Relaxed surfaces of Mo3Ge2Si4 (Immm)

Miller indices refer to the conventional cell with roughly a = 3.2 Å, b = 9.7 Å, c = 8.0 Å. A slab's termination, or an adsorbate's site, needn't be the most stable one. Unless it was free, the lattice is the bulk crystal's, which may come from another functional.

A (011) slab (6 Ge, 9 Mo and 12 Si atoms), relaxed in r2SCAN:
27
Lattice="3.2404 0 0 1.6202 6.2817 0 0 0 30.9716" pbc="T T F"
Ge 3.24 1.768 7.257
Si 3.24 5.773 7.321
Mo 1.62 3.796 7.415
Mo 3.24 0.048 9.316
Si 1.62 2.126 9.345
Si 3.24 4.182 9.285
Si 1.62 0.504 11.358
Mo 3.24 2.512 11.373
Ge 1.62 4.649 11.366
Si 3.24 0.798 13.442
Ge 1.62 2.934 13.438
Mo 3.24 5.065 13.457
Si 1.62 5.453 15.431
Mo 1.62 1.263 15.486
Si 3.24 3.355 15.541
Si 3.24 1.728 17.529
Mo 1.62 3.743 17.515
Ge 3.24 5.875 17.534
Mo 3.24 0.014 19.599
Si 1.62 2.023 19.613
Ge 3.24 4.159 19.605
Si 1.62 0.401 21.626
Mo 3.24 2.478 21.655
Si 1.62 4.626 21.687
Mo 3.24 5.012 23.557
Ge 3.24 0.758 23.715
Si 1.62 3.035 23.651

A (001) slab (6 Ge, 9 Mo and 12 Si atoms), relaxed in r2SCAN:
27
Lattice="3.2404 0 0 0 9.736 0 0 0 25.1895" pbc="T T F"
Ge 0 0 7.238
Si 0 3.254 7.489
Si 0 6.482 7.489
Mo 1.62 4.868 8.648
Mo 1.62 1.664 8.657
Mo 1.62 8.072 8.657
Ge 0 0 9.934
Si 0 3.19 9.943
Si 0 6.546 9.943
Si 1.62 1.641 11.302
Ge 1.62 4.868 11.253
Si 1.62 8.095 11.302
Mo 0 0 12.595
Mo 0 3.206 12.595
Mo 0 6.53 12.595
Si 1.62 1.641 13.887
Ge 1.62 4.868 13.937
Si 1.62 8.095 13.887
Si 0 3.19 15.247
Si 0 6.546 15.247
Ge 0 0 15.256
Mo 1.62 1.664 16.533
Mo 1.62 4.868 16.541
Mo 1.62 8.072 16.533
Si 0 3.254 17.701
Si 0 6.482 17.701
Ge 0 0 17.952

A (130) slab (10 Ge, 15 Mo and 20 Si atoms), relaxed in r2SCAN:
45
Lattice="7.9426 0 0 -3.9736 6.8772 0 0 0 23.8017" pbc="T T F"
Ge 5.299 0.007 7.224
Ge 6.614 2.285 7.224
Si -2.636 4.668 7.344
Si -1.391 6.824 7.344
Si 1.368 2.329 7.367
Mo 3.928 2.317 7.389
Si 2.637 4.528 7.367
Mo -3.941 6.858 7.426
Mo -0.011 4.59 7.452
Si 0.615 1.121 9.571
Ge 3.307 1.138 9.593
Mo 5.978 1.134 9.625
Ge 4.638 3.444 9.593
Si -0.625 3.459 9.608
Mo 1.964 3.451 9.613
Si 0.661 5.688 9.608
Si 3.306 5.784 9.571
Mo -1.996 5.736 9.655
Mo 0 0 11.901
Si 5.289 0.04 11.861
Ge 1.313 2.275 11.901
Mo 3.996 2.278 11.937
Si 6.58 2.277 11.861
Si -2.611 4.6 11.941
Mo -0.027 4.6 11.865
Ge 2.656 4.603 11.901
Si -1.32 6.837 11.941
Mo 5.965 1.141 14.147
Si 0.663 1.093 14.23
Si 3.308 1.189 14.194
Ge -0.669 3.433 14.209
Mo 2.005 3.427 14.188
Si 4.594 3.418 14.194
Mo -2.009 5.743 14.176
Ge 0.662 5.739 14.209
Si 3.354 5.756 14.23
Mo 3.98 2.287 16.35
Mo 7.91 0.019 16.376
Si 1.332 2.349 16.434
Si 2.601 4.549 16.434
Mo 0.041 4.56 16.413
Si 5.36 0.053 16.457
Si 6.605 2.209 16.457
Ge -2.645 4.592 16.578
Ge -1.33 6.87 16.578

A (010) slab (12 Ge, 18 Mo and 24 Si atoms), relaxed in r2SCAN:
54
Lattice="3.2404 0 0 0 15.8807 0 0 0 29.1841" pbc="T T F"
Ge 0 5.302 7.382
Ge 0 10.57 7.377
Mo 0 7.937 7.486
Si 1.62 6.644 8.925
Si 1.62 9.231 8.922
Si 1.62 1.408 9.023
Mo 1.62 3.971 9.021
Mo 1.62 11.907 9.011
Si 1.62 14.475 9.02
Mo 0 0.001 10.469
Si 0 2.697 10.476
Si 0 5.259 10.492
Si 0 10.619 10.482
Si 0 13.183 10.467
Mo 0 7.938 10.554
Ge 1.62 1.344 12.144
Ge 1.62 14.538 12.14
Mo 1.62 3.969 12.187
Ge 1.62 6.595 12.163
Ge 1.62 9.284 12.16
Mo 1.62 11.912 12.172
Mo 0 0.002 13.802
Si 0 2.689 13.824
Si 0 5.256 13.83
Mo 0 7.938 13.83
Si 0 10.623 13.814
Si 0 13.192 13.808
Si 1.62 1.281 15.36
Mo 1.62 3.968 15.382
Si 1.62 6.659 15.376
Si 1.62 9.228 15.37
Mo 1.62 11.913 15.354
Si 1.62 14.594 15.355
Mo 0 0.002 16.997
Ge 0 2.626 17.04
Ge 0 5.313 17.044
Mo 0 7.939 17.012
Ge 0 10.567 17.024
Ge 0 13.256 17.021
Mo 1.62 11.913 18.63
Si 1.62 1.274 18.708
Mo 1.62 3.97 18.715
Si 1.62 6.668 18.717
Si 1.62 9.232 18.702
Si 1.62 14.592 18.692
Mo 0 -0.001 20.163
Si 0 2.562 20.161
Si 0 5.376 20.164
Mo 0 7.944 20.173
Si 0 10.62 20.262
Si 0 13.207 20.259
Mo 1.62 11.914 21.698
Ge 1.62 9.281 21.807
Ge 1.62 14.548 21.802

A (031) slab (8 Ge, 12 Mo and 16 Si atoms), relaxed in r2SCAN:
36
Lattice="3.2404 0 0 1.6202 12.8669 0 0 0 25.6895" pbc="T T F"
Ge 1.621 4.365 7.397
Si 3.241 0.167 7.465
Si 3.241 8.659 7.549
Mo 1.62 1.905 8.429
Mo 3.24 6.186 8.443
Mo 1.62 10.429 8.385
Si 3.24 3.686 9.335
Si 1.62 7.92 9.309
Ge 3.24 12.269 9.289
Si 3.24 1.285 10.345
Si 1.62 5.536 10.274
Ge 3.24 9.784 10.343
Mo 1.62 3.061 11.323
Mo 3.24 7.359 11.372
Mo 1.62 11.659 11.386
Si 1.62 0.569 12.312
Ge 3.24 4.921 12.338
Si 1.62 9.17 12.402
Si 3.24 11.047 13.288
Ge 3.24 2.43 13.352
Si 1.62 6.781 13.378
Mo 3.24 8.558 14.303
Mo 1.62 12.858 14.318
Mo 1.62 4.289 14.367
Si 3.241 6.065 15.345
Ge 1.62 10.433 15.347
Si 1.62 1.814 15.416
Si 3.241 3.664 16.354
Ge 1.62 7.948 16.401
Si 3.24 12.297 16.381
Mo 3.241 1.164 17.246
Mo 1.62 5.445 17.261
Mo 3.241 9.788 17.304
Si 1.62 11.558 18.141
Si 3.24 7.183 18.224
Ge 1.62 2.985 18.292

A (101) slab (8 Ge, 12 Mo and 16 Si atoms), relaxed in r2SCAN:
36
Lattice="6.4873 0 0 -0.8186 6.4354 0 0 0 25.6141" pbc="T T F"
Ge 3.991 4.53 7.365
Si 2.386 0.187 7.475
Si -0.115 2.39 7.475
Mo 4.045 2.084 8.381
Mo 1.557 4.276 8.381
Mo 5.628 6.389 8.406
Ge 1.604 1.821 9.265
Si 5.692 3.986 9.285
Si 3.236 6.149 9.285
Si 5.621 1.525 10.28
Ge 3.247 3.686 10.295
Si 0.803 5.769 10.28
Mo 3.268 1.19 11.321
Mo 0.768 3.392 11.321
Mo 4.853 5.51 11.333
Ge 0.8 0.909 12.301
Si 4.907 3.063 12.32
Si 2.419 5.254 12.32
Si 4.822 0.617 13.294
Ge 2.441 2.771 13.313
Si 0.003 4.861 13.294
Mo 2.473 0.287 14.293
Mo -0.027 2.489 14.293
Mo 4.056 4.605 14.281
Si 4.107 2.154 15.334
Si 1.619 4.346 15.334
Ge 5.663 6.429 15.319
Ge 1.637 1.858 16.349
Si 5.673 3.965 16.329
Si 3.218 6.128 16.329
Mo 5.683 1.595 17.233
Mo 3.282 3.726 17.208
Mo 0.866 5.839 17.233
Si 3.356 1.289 18.139
Si 0.855 3.492 18.139
Ge 4.919 5.584 18.249

A (013) slab (8 Ge, 12 Mo and 16 Si atoms), relaxed in r2SCAN:
36
Lattice="3.2404 0 0 1.6202 15.1341 0 0 0 25.5798" pbc="T T F"
Si 1.62 10.142 7.461
Mo 3.24 8.397 8.249
Si 1.62 13.314 8.269
Ge 3.24 1.401 8.909
Ge 1.62 6.46 8.911
Mo 3.24 11.469 8.964
Si 1.62 9.485 9.827
Mo 3.24 14.567 9.801
Si 3.24 4.493 9.925
Mo 1.62 2.636 10.706
Si 3.24 7.638 10.701
Si 1.62 12.746 10.653
Ge 3.24 0.694 11.496
Mo 1.62 5.744 11.526
Ge 3.24 10.792 11.492
Si 3.24 3.78 12.343
Mo 1.62 8.838 12.38
Si 3.24 13.882 12.372
Si 1.62 1.959 13.236
Si 3.24 6.991 13.208
Mo 1.62 12.035 13.2
Ge 1.62 5.045 14.084
Ge 3.24 10.081 14.087
Mo 1.62 15.13 14.053
Mo 3.24 3.103 14.874
Si 1.62 8.127 14.926
Si 3.24 13.235 14.879
Si 1.62 1.246 15.655
Mo 3.24 6.306 15.778
Si 1.62 11.388 15.753
Mo 3.24 9.404 16.616
Ge 1.62 4.339 16.671
Ge 1.62 14.413 16.669
Si 1.62 7.559 17.311
Mo 3.24 12.476 17.331
Si 1.62 10.731 18.118

A (021) slab (10 Ge, 15 Mo and 20 Si atoms), relaxed in r2SCAN:
45
Lattice="3.2404 0 0 0 18.6276 0 0 0 25.6354" pbc="T T F"
Ge 0 2.31 7.333
Mo 1.62 4.233 8.116
Si 1.62 16.822 8.078
Si 0 6.102 8.698
Mo 0 0.064 8.764
Si 0 12.537 8.85
Si 1.62 1.981 9.354
Ge 1.62 8.297 9.37
Mo 1.62 14.41 9.409
Si 0 3.941 10.003
Ge 0 16.372 10.009
Mo 0 10.228 10.109
Mo 1.62 5.981 10.727
Si 1.62 12.091 10.708
Si 1.62 18.404 10.747
Mo 0 1.696 11.435
Ge 0 14.091 11.447
Si 0 7.91 11.453
Si 1.62 9.901 12.047
Ge 1.62 3.703 12.12
Mo 1.62 16.11 12.185
Si 0 5.715 12.834
Mo 0 11.858 12.818
Si 0 18.002 12.802
Ge 1.62 1.386 13.515
Mo 1.62 7.607 13.45
Si 1.62 13.815 13.589
Mo 0 3.393 14.201
Ge 0 9.625 14.189
Si 0 15.807 14.183
Si 1.62 5.313 14.889
Si 1.62 11.625 14.927
Mo 1.62 17.735 14.908
Mo 0 13.489 15.527
Si 0 1.148 15.632
Ge 0 7.344 15.627
Mo 1.62 9.306 16.226
Si 1.62 3.107 16.281
Ge 1.62 15.419 16.266
Si 0 11.179 16.785
Mo 0 5.024 16.871
Si 0 17.615 16.938
Mo 1.62 0.856 17.52
Si 1.62 6.894 17.558
Ge 0 2.779 18.302
